Relaxed structures: amorphous As5Te80Se15

A learned potential made each cell by melting and quenching, and DFT then relaxed it at 0 K.

A cell of the glass, with its volume free (As4Se15Te78), relaxed in r2SCAN+rVV10:
97
Lattice="14.9729 0 0 0 14.9729 0 0 0 14.9729" pbc="T T T"
Te 13.096 0.31 0.051
Te 3.002 4.398 0.232
Te 7.264 10.777 0.227
As 4.364 1.271 0.3
Te 4.369 11.379 0.516
Te 0.83 2.58 0.563
Te 5.574 6.876 0.613
Se 6.573 3.205 0.947
Te 0.173 9.593 0.926
Te 8.401 1.341 1.175
Te 10.778 2.802 1.212
Se 3.398 8.073 1.492
Te 13.484 4.785 1.552
Te 7.736 8.507 1.894
Te 10.93 7.514 2.142
Te 13.961 13.353 2.058
Te 5.305 14.444 2.073
Te 9.051 13.194 2.401
Te 2.123 5.996 2.47
Te 10.282 10.312 2.48
Se 2.776 14.182 2.66
Te 13.573 7.3 2.996
Se 13.689 3.379 3.739
Te 2.032 10.191 3.719
Te 1.401 3.051 3.78
Te 12.235 14.565 3.821
Te 7.762 5.061 3.936
Te 4.448 2.74 4.017
Te 4.959 5.428 4.135
Te 6.007 9.034 4.504
Te 10.754 4.086 4.626
Te 14.825 11.576 4.817
Te 2.879 12.757 4.77
Te 12.904 9.593 5.04
Te 7.228 2.032 5.095
Te 8.266 12.7 5.077
Se 14.291 0.438 5.233
Te 1.968 7.125 5.403
Te 8.115 7.394 5.633
Te 10.073 1.774 5.872
Te 6.323 14.479 5.952
Te 1.548 4.522 6.317
Te 13.654 4.727 6.538
Se 4.741 9.489 6.757
Se 11.055 12.803 6.889
Te 10.565 5.763 7.124
Se 3.025 0.183 7.254
As 14.019 8.421 7.276
Te 8.732 9.959 7.511
Te 13.355 0.818 7.555
Se 0.765 9.979 7.76
Te 6.276 11.077 8.077
Te 2.991 12.714 8.089
Te 13.303 13.069 8.1
Se 12.15 9.699 8.227
Te 9.229 14.303 8.297
Te 6.215 6.688 8.361
Se 4.4 3.606 8.518
Te 7.039 3.916 8.824
Se 10.091 4.006 8.806
Te 2.524 8.497 9.072
Te 1.439 1.559 9.206
Te 13.905 5.763 9.164
Te 8.994 7.99 9.59
As 4.027 1.574 9.744
Te 7.167 0.857 9.889
Te 1.151 12.665 10.128
Te 11.012 14.853 10.354
Te 13.07 3.451 10.476
Te 11.563 8.936 10.584
Te 4.851 7.145 10.78
Te 2.646 5.117 10.91
Te 0.799 8.787 11.302
Se 9.627 5.776 11.487
Te 8.358 10.676 11.493
Te 4.61 11.678 11.522
Te 9.213 1.777 11.603
Te 0.609 2.87 11.655
Te 12.448 12.04 11.841
Te 3.027 13.885 11.888
Te 7.394 4.429 12.099
Te 4.326 2.811 12.237
Te 14.126 14.241 12.672
Te 7.498 12.956 12.856
Te 1.708 6.698 13.012
Te 6.74 8.923 13.046
Se 5.447 0.554 13.263
Te 11.661 3.19 13.446
As 3.624 10.038 13.371
Te 12.79 6.07 13.582
Te 10.173 7.128 13.688
Te 13.5 8.936 13.709
Te 1.54 11.528 14.343
Te 9.89 13.74 14.316
Te 11.339 11.343 14.372
Se 2.079 0.417 14.782
Te 8.133 5.034 14.881

A cell of the glass, with its volume free (As6Se15Te81), relaxed in r2SCAN+rVV10:
102
Lattice="15.3211 0 0 0 15.3211 0 0 0 15.3211" pbc="T T T"
Te 13.32 13.154 0.141
Te 7.786 1.119 0.253
Te 3.417 5.151 0.689
Te 5.833 14.097 0.929
Te 14.777 3.504 0.97
Se 7.925 6.742 1.133
Te 2.215 0.644 1.311
Te 10.567 6.186 1.546
Te 5.535 3.478 1.636
Te 1.592 8.844 1.675
Te 13.707 6.425 1.877
Se 11.257 9.844 1.975
Te 4.244 8.348 2.129
Te 10.338 13.234 2.07
Te 3.267 13.352 2.054
Te 10.272 3.564 2.233
Se 11.179 0.345 2.3
Te 14.908 0.399 2.283
Te 7.675 10.559 2.326
Te 1.568 4.272 2.604
Te 13.497 9.087 2.988
Te 4.987 10.862 3.244
Te 7.923 13.676 3.536
Te 6.345 5.184 3.669
Te 0.512 13.339 3.674
Te 8.052 1.058 4.125
Te 12.386 0.478 4.536
Te 13.495 12.042 4.476
Se 14.416 3.593 4.572
As 9.514 8.394 4.58
Te 1.126 8.979 4.616
Te 14.06 6.171 4.736
As 4.97 0.99 4.762
Se 2.32 11.148 5.04
Se 10.294 10.608 5.059
Se 2.529 0.881 5.231
Te 3.33 7.341 5.446
Te 4.374 4.409 5.516
Te 7.084 8.156 5.587
Te 10.462 3.818 5.923
Se 5.339 14.214 5.897
Te 10.034 0.946 6.236
As 2.926 14.076 6.244
Te 10.947 6.883 6.309
Se 5.531 2.36 6.669
Se 14.532 0.758 6.874
As 14.282 3.152 6.957
Te 13.942 12.557 7.108
Te 1.446 3.818 7.543
Te 7.904 4.421 7.465
Te 10.464 11.259 7.646
Te 8.325 12.939 7.731
Te 0.862 10.896 7.913
Te 14.691 6.346 8.045
Te 2.449 7.135 8.135
Te 5.942 11.403 8.085
Te 7.452 8.794 8.245
Te 12.338 0.406 8.404
Te 13.057 8.59 8.355
Te 9.343 6.532 8.633
Se 2.595 14.232 8.661
Te 7.587 1.37 9.03
Se 5.744 5.107 9.139
Te 3.336 9.481 9.239
Te 3.703 0.857 9.905
Te 1.243 2.586 10.077
Te 14.628 10.092 10.115
Se 6.168 14.845 10.095
Te 13.356 2.571 10.316
Te 9.922 0.533 10.355
Te 11.628 11.796 10.663
Te 5.505 11.28 10.884
Te 10.606 3.17 10.966
As 6.898 4.416 11.073
Te 1.729 12.553 11.337
Te 9.013 12.481 11.405
Te 8.12 9.765 11.465
Te 14.672 13.901 11.472
Te 2.919 5.506 11.631
Te 11.035 8.869 11.62
Te 14.306 4.954 11.949
Se 6.92 6.565 12.246
Te 5.003 3.126 12.504
Te 10.246 6.229 12.576
Te 0.184 0.989 12.743
Te 6.895 0.952 12.907
Te 4.034 7.748 12.904
Te 5.546 13.54 13.493
As 11.841 14.311 13.542
Te 1.175 4.583 13.807
Te 1.509 8.778 13.775
Te 1.878 11.554 13.937
Te 2.475 15.233 13.867
Te 12.477 5.458 14.013
Te 13.576 10.761 14.183
Se 12.123 1.317 14.291
Te 5.018 10.812 14.323
Te 9.576 13.074 14.25
Te 6.86 5.248 14.697
Te 11.324 9.243 14.735
Te 10.026 2.801 14.768
Te 7.677 10.229 14.826

A cell of the glass, with its volume free (As4Se15Te79), relaxed in r2SCAN+rVV10:
98
Lattice="15.1897 0 0 0 15.1897 0 0 0 15.1897" pbc="T T T"
Te 10.022 6.713 0.012
Se 1.359 9.242 0.05
Te 6.539 11.917 0.311
Te 0.054 12.647 0.92
Te 0.866 0.079 1.053
Te 4.492 5.76 1.158
Te 6.626 4.033 1.279
Te 8.999 9.033 1.279
Te 4.657 10.215 1.328
Te 11.089 3.191 1.635
Te 14.511 3.788 1.745
Te 12.725 13.974 2.043
Te 4.188 0.339 2.28
Se 9.163 12.676 2.269
Se 11.916 5.438 2.608
Te 6.537 8.331 2.895
Te 1.463 5.059 3.046
Te 6.841 0.503 3.14
Te 12.031 8.978 3.16
Te 14.762 8.803 3.449
Te 7.923 4.426 3.769
As 10.807 13.373 3.877
Se 10.24 0.51 3.992
Te 9.903 6.38 3.962
Te 7.258 13.081 4.016
Te 14 1.027 4.469
Te 2.81 9.93 4.467
Te 15.122 11.843 4.492
Te 8.328 9.565 4.811
Te 0.095 6.481 4.926
Te 4.326 7.664 4.907
Te 0.821 14.45 5.152
Te 5.071 3.519 5.261
Te 3.401 1.287 5.704
Te 11.331 10.436 5.881
Te 4.531 13.926 5.917
Te 6.598 10.884 6.545
Te 10.317 0.939 6.602
As 14.617 10.392 6.671
Te 13.628 2.313 6.898
Se 9.6 4.336 6.891
Se 0.761 3.461 7.099
As 7.963 6.111 7.142
Te 2.1 10.149 7.279
Te 11.668 8.114 7.436
Te 5.435 8.559 7.474
Te 11.98 14.123 7.473
Te 5.595 4.909 7.66
Te 10.188 12.05 8.04
Se 14.242 12.061 8.341
Te 6.727 1.888 8.383
Te 2.304 7.559 8.402
Te 15.009 6.302 8.595
Te 4.964 13.487 8.695
Te 7.615 14.423 8.743
Te 2.356 2.371 8.858
Te 9.654 3.152 9.199
Te 9.481 8.951 9.267
Se 8.408 6.589 9.472
Te 13.56 8.435 9.694
Te 1.651 13.923 9.717
Te 12.353 3.772 9.921
Te 0.887 11.228 10.098
Se 5.59 9.22 10.538
Te 5.379 2.147 10.836
Se 13.461 14.626 10.849
Te 7.54 10.905 10.908
Se 2.806 5.536 11.124
Te 11.076 0.309 11.239
Te 1.375 3.41 11.217
Te 12.179 10.866 11.342
Se 12.063 5.619 11.614
Te 3.653 10.506 11.838
Te 5.132 12.98 11.908
Te 7.513 0.047 12.036
Te 9.679 13.216 12.118
Te 5.205 5.167 12.226
Te 2.719 14.449 12.182
Se 14.621 8.06 12.291
Te 8.995 3.469 12.913
As 14.26 10.409 12.947
Se 14.21 13.84 12.919
Te 8.302 6.121 12.958
Te 10.953 8.741 12.954
Te 2.023 7.66 13.268
Te 0.23 1.029 13.66
Te 11.759 4.138 13.833
Te 8.149 10.271 13.827
Te 4.528 2.419 14.009
Te 4.967 7.389 14.124
Te 14.198 5.545 14.83
Te 2.538 11.486 14.773
Te 2.013 3.165 14.946
Te 11.176 13.275 14.945
Se 4.511 15.096 14.941
Te 7.546 0.284 14.951
Te 10.277 0.739 15.033
Te 12.624 9.794 14.97

A cell of the glass, with its volume free (As6Se15Te81), relaxed in r2SCAN+rVV10:
102
Lattice="15.3775 0 0 0 15.3775 0 0 0 15.3775" pbc="T T T"
Te 7.034 0.765 0.034
Te 3.494 13.879 0.115
Se 0.705 15.048 0.054
Te 9.863 0.294 0.315
Te 12.088 4.457 0.535
Te 7.64 3.477 0.66
Te 9.681 11.764 0.764
Te 13.646 0.75 0.908
As 15.07 7.893 0.882
Te 3.311 7.401 0.951
Te 7.168 7.341 1.374
Se 13.049 8.987 1.675
Te 7.023 12.273 1.664
Se 14.823 12.298 1.767
Te 9.9 6.675 1.94
Te 3.591 2.327 2.083
Te 11.404 1.898 2.345
Te 1.742 4.363 2.436
Se 1.015 9.227 2.446
Te 3.684 12.742 2.654
Te 12.901 13.669 2.74
Te 5.945 3.763 2.892
As 14.398 10.356 3.15
Te 8.925 4.641 3.704
Te 13.237 5.655 3.653
Te 0.454 1.472 3.78
Te 9.923 10.051 3.918
Te 5.277 14.617 3.967
Te 9.515 14.611 4.113
Te 13.471 2.959 4.381
Te 4.035 8.72 4.496
Te 6.901 8.899 4.572
Te 8.245 12.182 4.62
Te 14.183 14.906 4.936
Te 2.032 4.84 5.187
Te 1.139 11.792 5.426
Te 3.423 0.336 5.716
Te 4.333 6.215 5.745
Te 12.14 10.359 5.766
Se 9.433 5.941 5.877
Se 7.118 1.621 5.97
Te 0.665 7.78 6.183
Te 10.817 2.121 6.327
Te 13.637 6.405 6.311
Te 3.713 11.188 6.273
As 9.028 0.191 6.563
Te 6.95 9.802 7.263
Te 15.116 10.205 7.261
As 9.333 4.049 7.438
Se 11.602 13.865 7.433
Se 6.47 13.562 7.461
Te 3.81 13.873 7.837
Te 10.805 11.323 7.932
Se 5.733 3.953 8.016
Te 0.57 14.318 8.095
As 6.209 1.58 8.229
Te 2.424 2.585 8.551
Te 5.9 7.748 8.701
Te 10.195 8.304 8.73
Te 11.441 4.934 8.754
Se 2.732 8.934 9.247
Te 15.266 5.236 9.412
Te 8.541 1.633 9.546
Te 12.356 2.347 9.469
Te 7.471 13.664 9.786
Te 12.18 14.429 9.831
Te 8.079 6.435 9.909
Te 0.663 1.077 9.954
Te 14.504 7.883 10.076
Te 2.391 11.296 10.073
Te 14.322 12.69 10.108
Te 2.907 5.425 10.198
Te 5.76 4.566 10.536
Te 6.734 11.129 10.657
Te 11.906 8.019 10.928
Te 4.669 1.168 11.438
Se 2.782 7.742 11.379
Te 2.51 14.9 11.691
Te 10.031 11.104 11.758
Te 0.139 3.953 11.893
Te 4.363 11.544 12.039
Te 13.018 2.702 12.146
Se 9.881 4.923 12.072
Te 7.776 1.22 12.394
Se 7.431 7.691 12.487
Te 12.747 11.297 12.452
Te 15.265 13.964 13.273
Te 9.927 2.638 13.621
As 8.8 6.175 13.74
Te 9.367 13.057 13.651
Te 12.404 13.783 13.76
Te 2.539 5.99 14.045
Te 4.057 2.099 14.102
Te 5.022 4.666 14.059
Se 0.265 8.9 14.07
Te 12.837 6.655 14.194
Te 6.138 13.135 14.457
Te 10.521 8.158 14.555
Te 1.675 10.956 14.579
Se 7.443 8.929 14.801
Te 4.15 9.666 15.05
Te 14.555 3.281 15.248

A cell of the glass, with its volume free (As4Se15Te79), relaxed in r2SCAN+rVV10:
98
Lattice="15.1379 0 0 0 15.1379 0 0 0 15.1379" pbc="T T T"
Te 12.018 3.306 0.055
Te 12.62 13.36 0.127
Te 2.847 14.601 0.051
Te 10.12 14.701 0.501
Se 5.168 12.843 0.638
Te 7.081 9.724 0.719
Te 4.739 6.321 0.758
Te 7.42 1.789 1.05
Te 1.459 3.375 1.069
Te 10.056 6.453 1.058
Te 2.998 10.293 1.121
Se 1.341 12.307 1.428
Te 10.19 9.194 1.606
Te 4.673 1.982 1.724
Se 1.411 8.504 1.914
Te 10.979 1.628 2.089
Te 12.968 9.227 2.117
As 5.331 8.506 2.192
Te 13.879 6.049 2.515
Te 15.044 15 2.617
Te 7.504 14.064 2.938
Te 14.535 3.315 2.98
Te 3.005 5.898 3.021
Te 11.215 5.37 3.339
Se 2.236 15.127 3.739
Te 4.607 3.717 3.913
Te 6.66 7.54 4.268
Te 9.548 14.947 4.636
Se 8.624 4.589 4.773
Te 13.907 13.595 4.751
Te 5.54 14.887 4.819
Te 12.297 9.194 4.866
Te 4.82 11.31 4.901
Te 0.369 11.363 4.881
Te 10.751 12.007 4.881
As 2.236 2.059 5.036
Te 8.802 10.055 5.033
Te 7.743 2.122 5.203
Te 14.552 7.462 5.369
Se 4.806 8.835 5.568
Te 1.523 5.103 5.973
As 10.06 5.936 6.257
Se 12.005 4.569 6.538
Te 14.767 2.377 6.74
Se 3.459 1.101 6.836
Te 6.494 12.687 6.771
Te 12.526 0.678 6.946
Te 2.021 11.933 7.003
Se 2.497 8.799 7.531
Te 5.048 3.401 7.576
Te 6.56 6.055 7.587
Te 7.776 10.217 7.646
Te 12.929 12.187 7.836
Te 15.005 8.766 7.863
Te 10.839 2.675 7.994
Te 2.952 6.274 8.012
Te 11.941 9.544 8.019
Se 7.043 2.033 8.272
Te 9.039 5.488 8.661
Te 9.098 13.869 8.658
Se 0.104 12.266 8.864
Te 1.196 1.881 9.047
Te 4.785 14.149 9.576
Te 5.83 7.918 9.864
Te 3.827 11.544 9.942
Te 0.017 6.438 9.966
Te 12.511 7.556 10.366
Te 9.617 0.713 10.479
Te 8.336 11.758 10.479
Te 14.201 2.357 10.813
Te 7.141 2.023 10.962
Te 12.614 13.815 10.984
Te 4.443 4.086 11.14
Te 3.076 0.4 11.234
Te 6.704 5.761 11.387
Te 1.329 9.403 11.416
Te 9.752 9.098 11.49
Se 10.98 3.834 11.641
Te 13.344 11.25 11.756
Te 0.163 4.518 12.152
Te 5.405 9.643 12.206
Te 1.971 12.02 12.293
Te 12.267 5.941 12.802
Te 8.348 12.996 12.993
Se 9.8 7.009 13.069
Te 13.457 0.004 13.269
Te 2.839 8.026 13.254
Te 11.171 10.671 13.341
Te 5.548 12.968 13.285
Te 4.89 0.836 13.484
As 10.167 2.579 13.495
Te 6.825 7.767 13.78
Te 4.089 3.633 13.866
Se 13.759 8.197 14.029
Te 8.011 3.955 14.418
Te 15.068 11.623 14.439
Se 0.908 1.292 14.769
Te 0.641 6.957 14.813

A cell of the glass, with its volume free (As6Se15Te81), relaxed in r2SCAN+rVV10:
102
Lattice="15.2268 0 0 0 15.2268 0 0 0 15.2268" pbc="T T T"
Te 7.259 3.189 0.009
Te 3.061 9.316 0.187
Te 7.373 8.039 0.332
Te 11.72 13.099 0.3
Se 6.881 14.327 0.662
Te 13.226 2.31 0.926
Se 0.436 11.594 1.132
Te 1.792 6.373 1.412
Te 9.915 11.434 1.571
Te 10.668 1.249 1.795
Te 13.558 8.447 2.069
Te 3.47 14.103 2.099
Te 7.321 1.27 2.177
Te 6.343 10.859 2.203
Te 0.978 0.056 2.325
Se 10.795 5.199 2.387
Te 1.365 3.92 2.587
Te 7.445 6.397 2.736
Te 4.318 8.876 2.708
Te 13.759 12.529 2.722
Te 13.252 4.949 2.973
Te 9.9 7.474 3.386
Te 4.33 1.725 3.536
Se 12.871 10.215 3.683
Te 9.377 13.005 3.791
Te 2.351 10.652 4.088
Te 10.869 1.949 4.382
Te 7.827 10.043 4.533
Te 7.905 3.215 4.657
Se 11.714 13.233 4.744
Te 1.596 1.136 4.924
Te 13.755 1.173 4.852
Te 1.735 7.418 4.884
Te 5.018 4.066 5.057
Te 1.977 4.547 5.269
Te 6.026 7.962 5.317
Te 5.427 14.934 5.298
As 7.904 0.683 5.431
Te 13.713 3.838 5.598
As 4.478 11.319 5.673
Te 0.704 12.651 5.679
Te 10.141 5.849 6.14
Te 12.595 7.082 6.13
Se 6.891 12.924 6.733
Se 4.812 9.448 7.122
Te 14.245 10.725 7.071
Te 9.949 9.792 7.311
Te 2.989 12.793 7.294
Te 1.121 7.898 7.59
Te 10.531 12.74 7.621
Te 10.886 0.433 7.775
Te 7.959 1.182 8.093
Te 1.845 1.975 8.145
Te 4.879 0.909 8.172
Se 10.491 4.287 8.291
Te 14.297 2.125 8.375
Te 2.415 5.542 8.493
Te 12.209 8.678 8.487
Te 5.083 6.112 8.553
As 7.083 13.915 8.867
Te 7.798 8.91 9.172
As 8.61 5.351 9.293
Te 14.188 5.517 9.259
Te 14.503 14.211 9.295
Te 0.011 11.433 9.591
Se 9.036 12.764 9.721
Te 4.747 12.007 10.108
Te 10.967 0.988 10.546
Se 9.343 7.382 10.456
Te 1.658 0.116 10.731
Te 4.554 1.589 10.907
Te 13.442 3.363 10.932
Te 15.165 7.489 10.88
Te 5.378 7.75 10.906
Te 3.44 9.775 10.931
Se 8.506 3.757 11.181
Te 12.528 10.587 11.341
Te 12.277 13.661 11.28
Te 1.69 3.606 11.928
Te 6.706 12.49 12.216
Te 6.558 0.218 12.289
Te 10.027 10.37 12.612
Te 1.981 6.23 12.661
Te 11.437 4.623 12.795
Se 1.161 11.96 12.81
Te 7.27 5.224 12.877
As 13.174 7.989 13.133
Se 6.721 9.676 13.145
Te 9.971 13.296 13.194
Te 1.261 14.518 13.498
Se 10.48 0.902 13.569
Te 13.035 0.675 13.812
Se 0.042 8.904 13.922
Te 9.372 6.769 14.137
As 14.561 11.228 14.224
Te 13.531 5.536 14.279
Te 4.909 11.17 14.269
Te 1.224 2.455 14.398
Te 4.626 14.831 14.738
Te 4.389 2.931 14.96
Te 4.058 5.75 15.064
Te 11.641 9.027 15.193
